Relaxed structures from a DFT study of the reaction SiMe3(NMe2) → SiMe3* + NMe2* (dissociative adsorption) on bare wurtzite ZnO(10-10)

They can include metastable forms and reference structures, such as a clean host or a free molecule. Learned potentials proposed many of the starting structures, and made any amorphous part.

A slab (C5H15NO64SiZn64), relaxed in r2SCAN+rVV10 with the first 64 atoms held:
150
Lattice="12.9027 0 0 0 10.3924 0 0 0 27.5" pbc="T T F"
O 1.611 1.972 6
O 4.837 1.972 6
O 8.062 1.972 6
O 11.288 1.972 6
O 1.611 7.168 6
O 4.837 7.168 6
O 8.062 7.168 6
O 11.288 7.168 6
Zn 1.607 0.163 6.344
Zn 4.833 0.163 6.344
Zn 8.059 0.163 6.344
Zn 11.284 0.163 6.344
Zn 1.607 5.359 6.344
Zn 4.833 5.359 6.344
Zn 8.059 5.359 6.344
Zn 11.284 5.359 6.344
Zn 3.224 2.578 6.815
Zn 6.45 2.578 6.815
Zn 9.675 2.578 6.815
Zn 12.901 2.578 6.815
Zn 3.224 7.774 6.815
Zn 6.45 7.774 6.815
Zn 9.675 7.774 6.815
Zn 12.901 7.774 6.815
O 3.22 4.541 6.964
O 6.446 4.541 6.964
O 9.671 4.541 6.964
O 12.897 4.541 6.964
O 3.22 9.737 6.964
O 6.446 9.737 6.964
O 9.671 9.737 6.964
O 12.897 9.737 6.964
O 0.003 1.941 8.765
O 3.228 1.941 8.765
O 6.454 1.941 8.765
O 9.68 1.941 8.765
O 0.003 7.137 8.765
O 3.228 7.137 8.765
O 6.454 7.137 8.765
O 9.68 7.137 8.765
Zn -0.001 5.179 8.878
Zn 3.225 5.179 8.878
Zn 6.45 5.179 8.878
Zn 9.676 5.179 8.878
Zn -0.001 10.376 8.878
Zn 3.225 10.376 8.878
Zn 6.45 10.376 8.878
Zn 9.676 10.376 8.878
Zn 1.616 2.556 9.675
Zn 4.841 2.556 9.675
Zn 8.067 2.556 9.675
Zn 11.293 2.556 9.675
Zn 1.616 7.752 9.675
Zn 4.841 7.752 9.675
Zn 8.067 7.752 9.675
Zn 11.293 7.752 9.675
O 1.612 4.53 9.758
O 4.838 4.53 9.758
O 8.064 4.53 9.758
O 11.289 4.53 9.758
O 1.612 9.726 9.758
O 4.838 9.726 9.758
O 8.064 9.726 9.758
O 11.289 9.726 9.758
O 1.62 1.93 11.556
O 4.84 1.936 11.561
O 8.06 1.93 11.556
O 11.291 1.934 11.557
Zn 1.613 5.17 11.637
Zn 4.839 5.156 11.643
Zn 8.065 5.17 11.636
Zn 11.29 5.158 11.633
O 1.589 7.142 11.574
O 4.84 7.13 11.561
O 8.091 7.142 11.574
O 11.291 7.124 11.554
Zn 1.618 10.345 11.637
Zn 8.06 10.345 11.637
Zn 11.29 10.349 11.634
Zn 4.839 10.353 11.64
Zn 0.005 2.577 12.43
Zn 3.226 2.586 12.437
Zn 6.454 2.587 12.437
Zn 9.674 2.577 12.43
Zn 3.218 7.778 12.431
Zn 6.462 7.778 12.431
O 0.001 4.537 12.545
O 9.677 4.537 12.545
Zn 9.719 7.774 12.502
Zn 12.864 7.773 12.501
O 0.003 9.734 12.529
O 9.675 9.735 12.529
O 3.223 4.545 12.556
O 6.456 4.545 12.556
O 3.23 9.736 12.554
O 6.448 9.736 12.554
O 0.012 1.926 14.337
O 9.667 1.927 14.337
O 3.224 1.953 14.354
O 6.455 1.953 14.354
O 3.226 7.145 14.351
O 6.453 7.145 14.351
O 9.732 7.163 14.403
O 12.85 7.162 14.403
Zn 3.221 5.181 14.504
Zn 6.459 5.181 14.504
Zn 9.689 5.201 14.463
Zn 12.893 5.201 14.463
Zn 9.698 10.338 14.46
Zn 12.884 10.337 14.459
Zn 3.222 10.378 14.497
Zn 6.457 10.378 14.498
Zn 11.291 2.728 14.933
Zn 1.593 7.946 14.942
Zn 8.086 7.947 14.942
Zn 1.603 2.776 14.952
Zn 4.84 2.771 14.96
Zn 8.075 2.776 14.952
Zn 4.84 7.975 14.95
O 11.291 4.537 15.299
O 1.595 4.583 15.321
O 4.84 4.579 15.322
O 8.084 4.583 15.321
O 1.608 9.76 15.302
O 4.839 9.78 15.322
O 8.071 9.76 15.302
O 11.291 9.77 15.302
Zn 11.291 7.875 15.432
H 10.109 5.58 17.028
H 12.472 5.578 17.027
H 0.223 9.82 17.192
H 9.469 9.829 17.19
N 11.292 7.287 17.438
H 0.496 7.033 17.465
H 9.185 7.035 17.469
C 10.086 6.455 17.678
C 12.497 6.454 17.676
C 9.729 9.706 18.242
C 12.862 9.699 18.245
Si 11.293 8.745 18.526
H 9.852 0.313 18.67
H 12.744 0.307 18.672
H 10.043 6.114 18.718
H 12.542 6.114 18.717
H 8.878 9.244 18.749
H 0.807 9.233 18.754
C 11.29 8.144 20.302
H 12.169 7.549 20.557
H 10.399 7.57 20.56
H 11.301 9.023 20.952

A slab (C5H15NO64SiZn64), relaxed in r2SCAN+rVV10 with the first 64 atoms held:
150
Lattice="12.9027 0 0 0 10.3924 0 0 0 27.5" pbc="T T F"
O 1.611 1.972 6
O 4.837 1.972 6
O 8.062 1.972 6
O 11.288 1.972 6
O 1.611 7.168 6
O 4.837 7.168 6
O 8.062 7.168 6
O 11.288 7.168 6
Zn 1.607 0.163 6.344
Zn 4.833 0.163 6.344
Zn 8.059 0.163 6.344
Zn 11.284 0.163 6.344
Zn 1.607 5.359 6.344
Zn 4.833 5.359 6.344
Zn 8.059 5.359 6.344
Zn 11.284 5.359 6.344
Zn 3.224 2.578 6.815
Zn 6.45 2.578 6.815
Zn 9.675 2.578 6.815
Zn 12.901 2.578 6.815
Zn 3.224 7.774 6.815
Zn 6.45 7.774 6.815
Zn 9.675 7.774 6.815
Zn 12.901 7.774 6.815
O 3.22 4.541 6.964
O 6.446 4.541 6.964
O 9.671 4.541 6.964
O 12.897 4.541 6.964
O 3.22 9.737 6.964
O 6.446 9.737 6.964
O 9.671 9.737 6.964
O 12.897 9.737 6.964
O 0.003 1.941 8.765
O 3.228 1.941 8.765
O 6.454 1.941 8.765
O 9.68 1.941 8.765
O 0.003 7.137 8.765
O 3.228 7.137 8.765
O 6.454 7.137 8.765
O 9.68 7.137 8.765
Zn -0.001 5.179 8.878
Zn 3.225 5.179 8.878
Zn 6.45 5.179 8.878
Zn 9.676 5.179 8.878
Zn -0.001 10.376 8.878
Zn 3.225 10.376 8.878
Zn 6.45 10.376 8.878
Zn 9.676 10.376 8.878
Zn 1.616 2.556 9.675
Zn 4.841 2.556 9.675
Zn 8.067 2.556 9.675
Zn 11.293 2.556 9.675
Zn 1.616 7.752 9.675
Zn 4.841 7.752 9.675
Zn 8.067 7.752 9.675
Zn 11.293 7.752 9.675
O 1.612 4.53 9.758
O 4.838 4.53 9.758
O 8.064 4.53 9.758
O 11.289 4.53 9.758
O 1.612 9.726 9.758
O 4.838 9.726 9.758
O 8.064 9.726 9.758
O 11.289 9.726 9.758
O 1.613 1.928 11.555
O 4.817 1.944 11.571
O 8.071 1.935 11.56
O 11.324 1.945 11.578
Zn 4.841 5.15 11.638
Zn 11.288 5.149 11.638
Zn 1.612 5.15 11.638
Zn 8.065 5.155 11.639
O 1.613 7.128 11.556
O 4.842 7.127 11.556
O 8.062 7.13 11.558
O 11.287 7.127 11.556
Zn 1.615 10.355 11.635
Zn 4.832 10.364 11.639
Zn 8.059 10.354 11.639
Zn 11.296 10.365 11.639
Zn 6.447 2.583 12.423
Zn 9.695 2.58 12.431
Zn -0.001 7.781 12.426
Zn 3.228 7.771 12.431
Zn 6.45 7.781 12.434
Zn 9.676 7.782 12.429
Zn 0.046 2.572 12.516
Zn 3.188 2.581 12.492
O 3.229 4.542 12.536
O 12.899 4.532 12.531
O 9.677 9.74 12.542
O 6.455 4.54 12.553
O 9.674 4.538 12.552
O 0.005 9.739 12.553
O 3.224 9.731 12.554
O 6.445 9.74 12.553
O 6.461 1.946 14.341
O 3.234 7.125 14.34
O 9.666 7.14 14.342
O 12.898 7.121 14.328
O 0.069 1.968 14.43
O 3.184 1.962 14.386
O 9.691 1.951 14.353
O 6.447 7.149 14.352
Zn 0.015 0.002 14.487
Zn 3.204 0.001 14.479
Zn 0.015 5.142 14.463
Zn 3.207 5.143 14.476
Zn 6.451 5.183 14.495
Zn 9.676 5.176 14.494
Zn 6.441 10.376 14.498
Zn 9.672 10.377 14.484
Zn 4.828 2.754 14.915
Zn 8.071 2.774 14.949
Zn 1.61 7.93 14.935
Zn 11.294 7.949 14.929
Zn 4.828 7.973 14.948
Zn 11.319 2.757 14.956
Zn 8.062 7.971 14.956
O 1.605 4.578 15.298
O 4.839 4.563 15.305
O 8.062 4.577 15.325
O 11.291 4.572 15.308
O 1.609 9.733 15.331
O 4.82 9.779 15.322
O 8.06 9.779 15.319
O 11.293 9.756 15.277
Zn 1.637 2.679 15.433
H 11.859 1.118 16.923
H 3.811 1.223 16.986
H 3.773 3.625 17.238
H 2.379 0.259 17.308
H 12.447 4.241 17.353
N 2.078 2.355 17.464
C 2.924 1.149 17.622
H 0.093 10.368 17.579
H 2.292 4.449 17.686
C 12.423 0.872 17.827
C 2.874 3.546 17.856
C 12.609 3.894 18.378
Si 0.577 2.256 18.47
H 11.683 0.595 18.584
H 3.268 1.044 18.657
H 11.621 3.791 18.839
H 3.182 3.478 18.906
H 0.241 4.674 18.923
C 1.066 1.879 20.236
H 1.481 0.876 20.346
H 1.784 2.593 20.642
H 0.172 1.931 20.863

A slab (C5H15NO64SiZn64), relaxed in r2SCAN+rVV10 with the first 64 atoms held:
150
Lattice="12.9027 0 0 0 10.3924 0 0 0 27.5" pbc="T T F"
O 1.611 1.972 6
O 4.837 1.972 6
O 8.062 1.972 6
O 11.288 1.972 6
O 1.611 7.168 6
O 4.837 7.168 6
O 8.062 7.168 6
O 11.288 7.168 6
Zn 1.607 0.163 6.344
Zn 4.833 0.163 6.344
Zn 8.059 0.163 6.344
Zn 11.284 0.163 6.344
Zn 1.607 5.359 6.344
Zn 4.833 5.359 6.344
Zn 8.059 5.359 6.344
Zn 11.284 5.359 6.344
Zn 3.224 2.578 6.815
Zn 6.45 2.578 6.815
Zn 9.675 2.578 6.815
Zn 12.901 2.578 6.815
Zn 3.224 7.774 6.815
Zn 6.45 7.774 6.815
Zn 9.675 7.774 6.815
Zn 12.901 7.774 6.815
O 3.22 4.541 6.964
O 6.446 4.541 6.964
O 9.671 4.541 6.964
O 12.897 4.541 6.964
O 3.22 9.737 6.964
O 6.446 9.737 6.964
O 9.671 9.737 6.964
O 12.897 9.737 6.964
O 0.003 1.941 8.765
O 3.228 1.941 8.765
O 6.454 1.941 8.765
O 9.68 1.941 8.765
O 0.003 7.137 8.765
O 3.228 7.137 8.765
O 6.454 7.137 8.765
O 9.68 7.137 8.765
Zn -0.001 5.179 8.878
Zn 3.225 5.179 8.878
Zn 6.45 5.179 8.878
Zn 9.676 5.179 8.878
Zn -0.001 10.376 8.878
Zn 3.225 10.376 8.878
Zn 6.45 10.376 8.878
Zn 9.676 10.376 8.878
Zn 1.616 2.556 9.675
Zn 4.841 2.556 9.675
Zn 8.067 2.556 9.675
Zn 11.293 2.556 9.675
Zn 1.616 7.752 9.675
Zn 4.841 7.752 9.675
Zn 8.067 7.752 9.675
Zn 11.293 7.752 9.675
O 1.612 4.53 9.758
O 4.838 4.53 9.758
O 8.064 4.53 9.758
O 11.289 4.53 9.758
O 1.612 9.726 9.758
O 4.838 9.726 9.758
O 8.064 9.726 9.758
O 11.289 9.726 9.758
O 1.623 1.929 11.554
O 4.837 1.939 11.561
O 8.058 1.929 11.555
O 11.289 1.933 11.558
Zn 1.617 5.172 11.633
Zn 4.839 5.158 11.643
Zn 8.064 5.173 11.636
Zn 11.288 5.153 11.638
O 1.593 7.143 11.572
O 4.843 7.132 11.561
O 8.095 7.144 11.579
O 11.287 7.121 11.556
Zn 1.618 10.345 11.637
Zn 8.062 10.343 11.638
Zn 11.29 10.347 11.635
Zn 4.833 10.356 11.638
Zn 0.008 2.571 12.425
Zn 3.225 2.588 12.439
Zn 6.453 2.592 12.432
Zn 9.671 2.584 12.426
Zn 3.221 7.781 12.429
Zn 6.465 7.779 12.433
O 0.008 4.53 12.532
O 9.671 4.542 12.549
Zn 9.721 7.763 12.52
Zn 12.864 7.775 12.491
O 0.004 9.736 12.532
O 6.443 9.737 12.545
O 9.676 9.725 12.526
O 3.223 4.547 12.56
O 6.455 4.55 12.558
O 3.228 9.74 12.561
O 0.024 1.913 14.333
O 9.662 1.918 14.33
O 6.447 1.964 14.349
O 3.233 7.148 14.348
O 3.22 1.96 14.358
Zn 0.002 5.202 14.446
O 6.458 7.149 14.355
O 9.732 7.161 14.438
O 12.861 7.16 14.385
Zn 3.221 5.186 14.505
Zn 6.459 5.184 14.507
Zn 9.68 5.196 14.484
Zn 9.698 10.33 14.454
Zn 12.891 10.325 14.47
Zn 3.213 10.385 14.505
Zn 6.438 10.39 14.478
Zn 11.294 2.708 14.904
Zn 8.075 2.77 14.95
Zn 1.601 7.951 14.934
Zn 1.6 2.785 14.957
Zn 4.835 2.782 14.96
Zn 4.845 7.981 14.95
Zn 8.084 7.957 14.96
O 11.301 4.517 15.239
O 1.596 4.593 15.332
O 4.838 4.588 15.33
O 8.076 4.576 15.334
O 11.288 9.739 15.285
O 1.609 9.762 15.327
O 4.834 9.786 15.324
O 8.056 9.784 15.272
Zn 11.307 7.84 15.445
H 11.849 5.307 17.147
H 0.772 6.82 17.068
H 8.744 9.087 17.203
H 11.5 0.103 17.333
H 0.534 8.587 17.283
N 11.685 7.396 17.482
C 0.242 7.596 17.637
H 10.3 5.812 17.791
H 8.681 7.39 17.756
C 11.374 5.989 17.85
C 8.965 8.411 18.036
C 11.435 10.237 18.394
Si 10.747 8.521 18.556
H 0.553 7.485 18.683
H 10.763 0.55 18.892
H 11.718 5.776 18.868
H 8.313 8.699 18.865
H 12.421 10.337 18.853
C 10.926 7.929 20.323
H 10.396 6.994 20.51
H 11.967 7.797 20.625
H 10.495 8.687 20.983

A slab (C5H15NO64SiZn64), relaxed in r2SCAN+rVV10 with the first 64 atoms held:
150
Lattice="12.9027 0 0 0 10.3924 0 0 0 27.5" pbc="T T F"
O 1.611 1.972 6
O 4.837 1.972 6
O 8.062 1.972 6
O 11.288 1.972 6
O 1.611 7.168 6
O 4.837 7.168 6
O 8.062 7.168 6
O 11.288 7.168 6
Zn 1.607 0.163 6.344
Zn 4.833 0.163 6.344
Zn 8.059 0.163 6.344
Zn 11.284 0.163 6.344
Zn 1.607 5.359 6.344
Zn 4.833 5.359 6.344
Zn 8.059 5.359 6.344
Zn 11.284 5.359 6.344
Zn 3.224 2.578 6.815
Zn 6.45 2.578 6.815
Zn 9.676 2.578 6.815
Zn 12.901 2.578 6.815
Zn 3.224 7.774 6.815
Zn 6.45 7.774 6.815
Zn 9.676 7.774 6.815
Zn 12.901 7.774 6.815
O 3.22 4.541 6.964
O 6.446 4.541 6.964
O 9.672 4.541 6.964
O 12.897 4.541 6.964
O 3.22 9.737 6.964
O 6.446 9.737 6.964
O 9.672 9.737 6.964
O 12.897 9.737 6.964
O 0.003 1.941 8.765
O 3.228 1.941 8.765
O 6.454 1.941 8.765
O 9.68 1.941 8.765
O 0.003 7.137 8.765
O 3.228 7.137 8.765
O 6.454 7.137 8.765
O 9.68 7.137 8.765
Zn -0.001 5.179 8.878
Zn 3.225 5.179 8.878
Zn 6.45 5.179 8.878
Zn 9.676 5.179 8.878
Zn -0.001 10.376 8.878
Zn 3.225 10.376 8.878
Zn 6.45 10.376 8.878
Zn 9.676 10.376 8.878
Zn 1.616 2.556 9.675
Zn 4.841 2.556 9.675
Zn 8.067 2.556 9.675
Zn 11.293 2.556 9.675
Zn 1.616 7.752 9.675
Zn 4.841 7.752 9.675
Zn 8.067 7.752 9.675
Zn 11.293 7.752 9.675
O 1.612 4.53 9.758
O 4.838 4.53 9.758
O 8.064 4.53 9.758
O 11.289 4.53 9.758
O 1.612 9.726 9.758
O 4.838 9.726 9.758
O 8.064 9.726 9.758
O 11.289 9.726 9.758
O 1.62 1.93 11.555
O 4.84 1.936 11.56
O 8.06 1.93 11.555
O 11.291 1.933 11.557
Zn 1.613 5.17 11.637
Zn 4.839 5.156 11.644
Zn 8.065 5.17 11.636
Zn 11.291 5.158 11.634
O 1.588 7.141 11.574
O 4.84 7.13 11.561
O 8.091 7.141 11.574
O 11.292 7.124 11.554
Zn 1.618 10.346 11.638
Zn 8.06 10.346 11.637
Zn 11.29 10.349 11.634
Zn 4.839 10.353 11.641
Zn 0.006 2.577 12.429
Zn 3.226 2.586 12.437
Zn 6.454 2.586 12.437
Zn 9.674 2.577 12.429
Zn 3.217 7.777 12.432
Zn 6.462 7.778 12.431
O 0.001 4.536 12.544
O 9.677 4.537 12.543
Zn 9.719 7.773 12.501
Zn 12.864 7.773 12.503
O 0.003 9.734 12.528
O 9.675 9.734 12.529
O 3.222 4.545 12.556
O 6.455 4.544 12.556
O 3.231 9.736 12.554
O 6.449 9.736 12.555
O 0.013 1.925 14.335
O 9.668 1.925 14.335
O 3.226 1.952 14.353
O 6.456 1.951 14.353
O 3.225 7.145 14.351
O 6.455 7.145 14.351
O 9.732 7.162 14.402
O 12.85 7.162 14.404
Zn 3.22 5.181 14.504
Zn 6.459 5.181 14.504
Zn 9.688 5.2 14.46
Zn 12.892 5.2 14.463
Zn 9.697 10.337 14.459
Zn 12.885 10.336 14.457
Zn 3.223 10.377 14.497
Zn 6.458 10.377 14.499
Zn 11.291 2.726 14.931
Zn 1.592 7.948 14.944
Zn 8.088 7.947 14.943
Zn 4.84 7.973 14.95
Zn 1.605 2.774 14.951
Zn 4.841 2.772 14.959
Zn 8.076 2.774 14.951
O 11.289 4.535 15.296
O 1.595 4.581 15.32
O 4.839 4.579 15.322
O 8.084 4.581 15.319
O 1.608 9.761 15.302
O 4.84 9.778 15.321
O 8.072 9.76 15.304
O 11.292 9.769 15.299
Zn 11.291 7.874 15.434
H 10.08 5.588 17.014
H 12.438 5.556 17.026
H 9.488 9.843 17.203
H 0.168 9.879 17.199
N 11.282 7.28 17.437
H 0.483 6.997 17.463
H 9.171 7.052 17.463
C 12.476 6.431 17.675
C 10.066 6.46 17.669
C 9.737 9.703 18.257
C 12.863 9.683 18.252
Si 11.295 8.731 18.534
H 9.861 0.303 18.701
H 10.017 6.112 18.707
H 12.517 6.091 18.716
H 0.828 9.173 18.678
H 8.879 9.238 18.748
H 12.779 0.256 18.761
C 11.297 8.12 20.307
H 10.422 7.518 20.556
H 12.191 7.55 20.564
H 11.278 8.995 20.963

A slab (C5H15NO64SiZn64), relaxed in r2SCAN+rVV10 with the first 64 atoms held:
150
Lattice="12.9027 0 0 0 10.3924 0 0 0 27.5" pbc="T T F"
O 1.611 1.972 6
O 4.837 1.972 6
O 8.062 1.972 6
O 11.288 1.972 6
O 1.611 7.168 6
O 4.837 7.168 6
O 8.062 7.168 6
O 11.288 7.168 6
Zn 1.607 0.163 6.344
Zn 4.833 0.163 6.344
Zn 8.059 0.163 6.344
Zn 11.284 0.163 6.344
Zn 1.607 5.359 6.344
Zn 4.833 5.359 6.344
Zn 8.059 5.359 6.344
Zn 11.284 5.359 6.344
Zn 3.224 2.578 6.815
Zn 6.45 2.578 6.815
Zn 9.675 2.578 6.815
Zn 12.901 2.578 6.815
Zn 3.224 7.774 6.815
Zn 6.45 7.774 6.815
Zn 9.675 7.774 6.815
Zn 12.901 7.774 6.815
O 3.22 4.541 6.964
O 6.446 4.541 6.964
O 9.671 4.541 6.964
O 12.897 4.541 6.964
O 3.22 9.737 6.964
O 6.446 9.737 6.964
O 9.671 9.737 6.964
O 12.897 9.737 6.964
O 0.003 1.941 8.765
O 3.228 1.941 8.765
O 6.454 1.941 8.765
O 9.68 1.941 8.765
O 0.003 7.137 8.765
O 3.228 7.137 8.765
O 6.454 7.137 8.765
O 9.68 7.137 8.765
Zn -0.001 5.179 8.878
Zn 3.225 5.179 8.878
Zn 6.45 5.179 8.878
Zn 9.676 5.179 8.878
Zn -0.001 10.376 8.878
Zn 3.225 10.376 8.878
Zn 6.45 10.376 8.878
Zn 9.676 10.376 8.878
Zn 1.616 2.556 9.675
Zn 4.841 2.556 9.675
Zn 8.067 2.556 9.675
Zn 11.293 2.556 9.675
Zn 1.616 7.752 9.675
Zn 4.841 7.752 9.675
Zn 8.067 7.752 9.675
Zn 11.293 7.752 9.675
O 1.612 4.53 9.758
O 4.838 4.53 9.758
O 8.064 4.53 9.758
O 11.289 4.53 9.758
O 1.612 9.726 9.758
O 4.838 9.726 9.758
O 8.064 9.726 9.758
O 11.289 9.726 9.758
O 11.291 7.126 11.549
O 1.612 1.921 11.558
O 4.84 1.927 11.56
O 8.069 1.921 11.558
O 11.291 1.941 11.557
Zn 1.62 5.173 11.63
Zn 4.84 5.158 11.638
Zn 8.058 5.174 11.631
Zn 11.291 5.155 11.636
O 1.594 7.149 11.572
O 4.84 7.134 11.567
O 8.087 7.149 11.574
Zn 1.603 10.339 11.643
Zn 4.838 10.344 11.643
Zn 8.076 10.339 11.643
Zn 11.29 10.368 11.617
Zn 0.003 2.588 12.432
Zn 3.225 2.582 12.43
Zn 6.455 2.581 12.429
Zn 9.678 2.594 12.43
Zn 3.219 7.773 12.445
Zn 6.461 7.774 12.444
O 0.011 4.542 12.532
O 3.226 4.54 12.547
O 6.453 4.54 12.548
O 9.667 4.547 12.535
Zn 9.717 7.766 12.489
Zn 12.867 7.771 12.483
O 3.219 9.733 12.556
O 6.458 9.734 12.555
O 9.707 9.739 12.576
O 12.874 9.743 12.576
O 3.22 1.939 14.348
O 6.461 1.942 14.347
O 9.691 1.898 14.328
O 12.893 1.894 14.333
O 3.228 7.136 14.365
O 6.454 7.137 14.365
O 9.726 7.215 14.39
O 12.857 7.215 14.379
Zn 0.013 5.236 14.454
Zn 3.231 5.168 14.495
Zn 6.45 5.169 14.497
Zn 9.667 5.235 14.462
Zn 0.006 10.327 14.467
Zn 9.671 10.332 14.462
Zn 3.22 10.367 14.497
Zn 6.454 10.371 14.495
Zn 1.592 2.76 14.928
Zn 8.09 2.762 14.927
Zn 4.84 2.751 14.96
Zn 11.293 2.767 14.951
Zn 1.606 7.925 14.993
Zn 8.072 7.936 14.989
Zn 4.84 7.96 14.974
O 11.293 4.586 15.195
O 1.6 4.565 15.285
O 4.84 4.559 15.318
O 8.08 4.567 15.292
O 1.604 9.751 15.32
O 4.839 9.772 15.318
O 8.073 9.76 15.316
Zn 11.292 7.6 15.533
O 11.288 9.797 15.603
H 10.354 2.287 16.936
H 12.162 2.303 16.958
Si 11.276 10.311 17.226
C 11.257 1.803 17.331
N 11.349 6.932 17.301
H 12.673 5.261 17.415
H 0.548 6.848 17.386
H 10.186 5.156 17.498
H 9.266 6.662 17.461
H 0.801 9.871 17.46
H 8.833 10.006 17.502
C 10.204 6.212 17.808
C 12.568 6.304 17.75
C 9.725 9.771 18.087
C 12.827 9.799 18.109
H 9.742 8.701 18.288
H 11.244 2.054 18.398
H 12.742 8.778 18.478
H 10.187 6.229 18.912
H 12.625 6.298 18.852
H 0.083 0.067 18.967
H 9.656 10.29 19.048

A slab (C5H15NO64SiZn64), relaxed in r2SCAN+rVV10 with the first 64 atoms held:
150
Lattice="12.9027 0 0 0 10.3924 0 0 0 27.5" pbc="T T F"
O 1.611 1.972 6
O 4.837 1.972 6
O 8.062 1.972 6
O 11.288 1.972 6
O 1.611 7.168 6
O 4.837 7.168 6
O 8.062 7.168 6
O 11.288 7.168 6
Zn 1.607 0.163 6.344
Zn 4.833 0.163 6.344
Zn 8.059 0.163 6.344
Zn 11.284 0.163 6.344
Zn 1.607 5.359 6.344
Zn 4.833 5.359 6.344
Zn 8.059 5.359 6.344
Zn 11.284 5.359 6.344
Zn 3.224 2.578 6.815
Zn 6.45 2.578 6.815
Zn 9.675 2.578 6.815
Zn 12.901 2.578 6.815
Zn 3.224 7.774 6.815
Zn 6.45 7.774 6.815
Zn 9.675 7.774 6.815
Zn 12.901 7.774 6.815
O 3.22 4.541 6.964
O 6.446 4.541 6.964
O 9.671 4.541 6.964
O 12.897 4.541 6.964
O 3.22 9.737 6.964
O 6.446 9.737 6.964
O 9.671 9.737 6.964
O 12.897 9.737 6.964
O 0.003 1.941 8.765
O 3.228 1.941 8.765
O 6.454 1.941 8.765
O 9.68 1.941 8.765
O 0.003 7.137 8.765
O 3.228 7.137 8.765
O 6.454 7.137 8.765
O 9.68 7.137 8.765
Zn -0.001 5.179 8.878
Zn 3.225 5.179 8.878
Zn 6.45 5.179 8.878
Zn 9.676 5.179 8.878
Zn -0.001 10.376 8.878
Zn 3.225 10.376 8.878
Zn 6.45 10.376 8.878
Zn 9.676 10.376 8.878
Zn 1.616 2.556 9.675
Zn 4.841 2.556 9.675
Zn 8.067 2.556 9.675
Zn 11.293 2.556 9.675
Zn 1.616 7.752 9.675
Zn 4.841 7.752 9.675
Zn 8.067 7.752 9.675
Zn 11.293 7.752 9.675
O 1.612 4.53 9.758
O 4.838 4.53 9.758
O 8.064 4.53 9.758
O 11.289 4.53 9.758
O 1.612 9.726 9.758
O 4.838 9.726 9.758
O 8.064 9.726 9.758
O 11.289 9.726 9.758
O 1.609 1.927 11.565
O 4.85 1.925 11.559
O 8.074 1.935 11.568
O 11.285 1.951 11.565
Zn 1.628 5.154 11.641
Zn 4.827 5.163 11.642
Zn 8.05 5.168 11.634
Zn 11.3 5.177 11.629
O 1.613 7.123 11.551
O 4.813 7.135 11.567
O 8.059 7.146 11.574
O 11.31 7.151 11.577
Zn 1.625 10.342 11.632
Zn 4.846 10.34 11.639
Zn 8.058 10.353 11.629
Zn 11.289 10.376 11.605
Zn 0.005 2.602 12.429
Zn 3.234 2.571 12.438
Zn 6.451 2.584 12.443
Zn 9.677 2.625 12.427
Zn 6.42 7.775 12.443
Zn 9.686 7.773 12.429
Zn 0.046 7.765 12.491
Zn 3.188 7.761 12.514
O 3.233 9.727 12.531
O 12.875 9.736 12.528
O 3.229 4.525 12.561
O 6.45 4.541 12.555
O 9.678 4.578 12.555
O 12.901 4.554 12.554
O 6.466 9.737 12.567
O 9.697 9.742 12.557
O 3.238 1.886 14.339
O 12.867 1.914 14.344
Zn 9.604 0.037 14.393
O 6.471 1.943 14.365
O 9.702 1.977 14.356
O 3.169 7.146 14.389
O 6.418 7.138 14.363
O 0.037 7.203 14.395
O 9.673 7.207 14.381
Zn 0.115 10.354 14.383
Zn 0.039 5.233 14.484
Zn 3.217 5.198 14.519
Zn 6.428 5.171 14.501
Zn 9.671 5.219 14.488
Zn 3.234 10.297 14.482
Zn 6.443 10.371 14.509
Zn 1.622 2.699 14.935
Zn 11.315 2.848 14.939
Zn 4.824 2.739 14.963
Zn 8.067 2.794 14.971
Zn 4.776 7.93 15.001
Zn 11.318 7.871 15.009
Zn 8.008 7.958 14.961
O 1.605 4.501 15.272
O 4.83 4.544 15.325
O 8.069 4.604 15.316
O 11.301 4.647 15.311
O 1.62 9.702 15.252
O 4.857 9.747 15.344
O 8.091 9.768 15.323
O 11.282 9.815 15.434
Zn 1.616 7.801 15.545
Si 11.266 10.084 17.115
H 0.819 0.011 17.234
H 8.88 0.402 17.212
H 9.967 1.811 17.216
H 12.867 1.565 17.344
H 0.343 5.592 17.319
N 1.532 7.322 17.384
H 10.195 7.855 17.487
C 12.844 0.513 17.65
C 9.833 0.787 17.583
H 11.994 7.768 17.555
C 11.107 8.363 17.821
H 2.766 8.956 17.829
C 1.101 6.069 17.945
H 1.922 5.343 18.064
C 2.457 8 18.257
H 3.368 7.409 18.462
H 0.008 0.499 18.742
H 9.784 0.857 18.674
H 11.076 8.365 18.914
H 0.673 6.23 18.95
H 1.997 8.197 19.242
